Relaxed structures: Fm-3m Ag(110) on I-43m Li3NbO4(100)

6 cells of Ag(110) on 1 of Li3NbO4(100), with [1-10] along [001]; the film is strained by +2.4% and −3.5% in the plane and +0.0% along its normal. The learned potential PET-MAD placed the film on the substrate, for up to three pairs of terminations. DFT then relaxed up to 6 Å on each side of the interface, with the rest of the substrate held and the rest of the film rigid, and the same atoms of each slab alone.

The interface (Ag48Li60Nb20O80), relaxed in r2SCAN+rVV10:
208
Lattice="8.3594 0 0 0 8.3594 0 0 0 44.8" pbc="T T F"
O 3.274 3.271 6.7
O 5.087 5.08 6.689
Li 3.192 0.909 6.787
Li 7.304 1.058 6.81
O 5.178 1.194 6.754
Li 0.918 3.193 6.79
O 7.164 3.179 6.755
O 1.199 5.178 6.757
Li 7.44 5.166 6.785
O 3.184 7.162 6.752
Li 1.058 7.301 6.814
Li 5.168 7.451 6.785
O 1.038 1.033 6.939
O 7.321 7.318 6.937
Nb 5.292 3.066 7.029
Nb 3.071 5.291 7.03
Nb 1.186 1.184 8.782
Nb 7.175 7.173 8.78
O 3.052 1.031 8.941
O 1.033 3.051 8.94
O 5.226 3.132 8.878
O 3.135 5.228 8.878
O 7.325 5.308 8.94
O 5.309 7.326 8.94
Li 5.063 0.999 8.961
O 7.407 0.953 9.008
Li 7.359 3.295 8.959
Li 1 5.065 8.958
O 0.954 7.404 9.008
Li 3.296 7.358 8.962
Li 3.157 3.155 9.128
Li 5.204 5.2 9.132
O 0.947 0.946 10.928
Li 5.197 3.16 10.893
Li 3.16 5.199 10.893
O 7.413 7.413 10.93
Li 3.287 1 10.98
O 5.316 1.031 11.005
O 7.328 3.043 11.004
Li 1.003 3.285 10.977
Li 7.357 5.072 10.98
O 1.031 5.316 11.006
O 3.044 7.327 11.006
Li 5.074 7.355 10.979
Nb 7.181 1.179 11.148
O 3.149 3.149 11.107
O 5.21 5.21 11.107
Nb 1.179 7.181 11.148
O 7.329 1.031 13.012
Nb 3.001 3.001 12.971
Nb 5.358 5.358 12.971
O 1.031 7.329 13.012
Li 5.191 0.886 13.139
O 3.149 1.137 13.119
O 1.137 3.149 13.119
Li 7.473 3.169 13.139
Li 0.886 5.191 13.139
O 7.222 5.21 13.119
O 5.21 7.222 13.119
Li 3.169 7.473 13.139
O 5.133 3.227 13.196
O 3.227 5.133 13.196
Li 1.011 1.011 13.263
Li 7.349 7.349 13.263
Li 7.349 1.011 15.036
Li 1.011 7.349 15.036
O 3.227 3.227 15.102
O 5.133 5.133 15.102
Li 3.169 0.886 15.16
O 5.21 1.137 15.18
O 7.222 3.149 15.18
Li 0.886 3.169 15.16
O 1.137 5.21 15.18
Li 7.473 5.191 15.16
O 3.149 7.222 15.18
Li 5.191 7.473 15.16
O 1.031 1.031 15.287
Nb 5.358 3.001 15.328
Nb 3.001 5.358 15.328
O 7.329 7.329 15.287
Nb 1.179 1.179 17.15
O 5.21 3.149 17.192
O 3.149 5.21 17.192
Nb 7.181 7.181 17.15
O 3.042 1.031 17.298
Li 5.066 1.011 17.318
O 1.031 3.042 17.298
Li 7.349 3.293 17.318
Li 1.011 5.066 17.318
O 7.329 5.317 17.298
Li 3.293 7.349 17.318
O 5.317 7.329 17.298
O 7.406 0.953 17.376
Li 3.169 3.169 17.443
Li 5.191 5.191 17.443
O 0.953 7.406 17.376
Li 5.191 3.169 19.215
Li 3.169 5.191 19.215
O 0.953 0.953 19.282
Li 3.293 1.011 19.34
Li 1.011 3.293 19.34
Li 7.349 5.066 19.34
Li 5.066 7.349 19.34
O 7.406 7.406 19.282
O 5.317 1.031 19.36
O 7.329 3.042 19.36
O 1.031 5.317 19.36
O 3.042 7.329 19.36
Nb 7.181 1.179 19.508
O 3.149 3.149 19.466
O 5.21 5.21 19.466
Nb 1.179 7.181 19.508
Nb 3.005 3.007 21.329
Nb 5.356 5.358 21.332
O 7.332 1.033 21.37
O 1.028 7.338 21.368
Li 5.185 0.903 21.498
O 3.149 1.143 21.479
O 1.139 3.148 21.479
Li 7.47 3.173 21.498
O 3.229 5.124 21.546
Li 0.885 5.182 21.493
O 7.22 5.207 21.47
O 5.208 7.224 21.471
Li 3.176 7.484 21.498
Li 1.018 1.029 21.586
O 5.129 3.225 21.561
Li 7.337 7.346 21.582
Li 7.34 1.021 23.411
Li 1.018 7.34 23.354
Li 3.16 0.903 23.547
O 5.209 1.144 23.539
Li 0.886 3.186 23.526
O 3.218 3.224 23.487
O 7.23 3.155 23.543
O 5.127 5.133 23.456
O 1.131 5.223 23.517
Li 7.482 5.197 23.53
O 3.148 7.237 23.538
Li 5.182 7.491 23.501
O 1.046 1.051 23.645
O 7.311 7.32 23.602
Nb 5.365 3.003 23.696
Nb 2.99 5.366 23.688
Nb 1.101 1.117 25.496
O 3.141 5.221 25.53
Nb 7.226 7.225 25.456
Li 3.123 3.124 25.596
O 5.225 3.154 25.558
Li 7.376 3.345 25.625
O 7.363 5.359 25.645
Li 3.32 7.389 25.597
O 7.443 0.899 25.701
O 2.983 0.992 25.689
O 5.342 7.357 25.724
Li 5.098 1.028 25.785
O 0.986 2.999 25.756
Li 1.046 5.202 25.834
Li 5.174 5.221 25.806
O 0.896 7.428 25.81
Ag 0.139 3.204 28.249
Ag 5.679 3.207 28.19
Ag 5.675 7.4 28.233
Ag 0.129 7.41 28.278
Ag 2.905 3.229 28.354
Ag 2.894 7.41 28.35
Ag 7.08 5.3 29.522
Ag 1.505 1.136 29.613
Ag 4.3 1.137 29.59
Ag 7.076 1.137 29.551
Ag 1.503 5.309 29.604
Ag 4.3 5.31 29.575
Ag 5.685 3.226 31.024
Ag 5.686 7.398 31.037
Ag 0.106 3.225 31.052
Ag 2.898 3.223 31.115
Ag 0.108 7.399 31.065
Ag 2.899 7.4 31.106
Ag 1.495 1.132 32.509
Ag 4.297 1.133 32.498
Ag 7.071 1.135 32.483
Ag 1.495 5.312 32.506
Ag 4.298 5.311 32.494
Ag 7.071 5.309 32.477
Ag 0.107 3.222 33.948
Ag 2.894 3.222 33.948
Ag 5.68 3.222 33.948
Ag 0.107 7.402 33.948
Ag 2.894 7.402 33.948
Ag 5.68 7.402 33.948
Ag 1.505 1.132 35.368
Ag 4.292 1.132 35.368
Ag 7.078 1.132 35.368
Ag 1.505 5.312 35.368
Ag 4.292 5.312 35.368
Ag 7.078 5.312 35.368
Ag 0.108 3.222 36.87
Ag 2.895 3.222 36.87
Ag 5.681 3.222 36.87
Ag 0.108 7.402 36.87
Ag 2.895 7.402 36.87
Ag 5.681 7.402 36.87
Ag 1.5 1.132 38.186
Ag 4.286 1.132 38.186
Ag 7.072 1.132 38.186
Ag 1.5 5.311 38.186
Ag 4.286 5.311 38.186
Ag 7.072 5.311 38.186

The strained slab of Fm-3m Ag(110) alone (Ag48), relaxed in r2SCAN+rVV10:
48
Lattice="8.3594 0 0 0 8.3594 0 0 0 23.04" pbc="T T F"
Ag 0.096 3.228 6.558
Ag 2.883 3.228 6.557
Ag 5.669 3.228 6.558
Ag 0.097 7.405 6.558
Ag 2.883 7.405 6.557
Ag 5.67 7.405 6.556
Ag 1.49 1.137 7.867
Ag 4.277 1.137 7.867
Ag 7.063 1.137 7.867
Ag 1.491 5.317 7.871
Ag 4.277 5.317 7.87
Ag 7.063 5.317 7.87
Ag 0.098 3.226 9.358
Ag 2.884 3.225 9.358
Ag 5.671 3.226 9.358
Ag 0.097 7.407 9.358
Ag 2.883 7.408 9.358
Ag 5.67 7.408 9.357
Ag 1.489 1.137 10.78
Ag 4.276 1.137 10.78
Ag 7.062 1.137 10.779
Ag 1.489 5.316 10.78
Ag 4.275 5.317 10.779
Ag 7.061 5.317 10.78
Ag 0.094 3.226 12.246
Ag 2.881 3.226 12.246
Ag 5.667 3.226 12.246
Ag 0.094 7.406 12.246
Ag 2.881 7.406 12.246
Ag 5.667 7.406 12.246
Ag 1.493 1.137 13.666
Ag 4.279 1.137 13.666
Ag 7.065 1.137 13.666
Ag 1.493 5.316 13.666
Ag 4.279 5.316 13.666
Ag 7.065 5.316 13.666
Ag 0.096 3.226 15.167
Ag 2.882 3.226 15.167
Ag 5.669 3.226 15.167
Ag 0.096 7.406 15.167
Ag 2.882 7.406 15.167
Ag 5.669 7.406 15.167
Ag 1.487 1.136 16.484
Ag 4.273 1.136 16.484
Ag 7.059 1.136 16.484
Ag 1.487 5.316 16.484
Ag 4.273 5.316 16.484
Ag 7.059 5.316 16.484
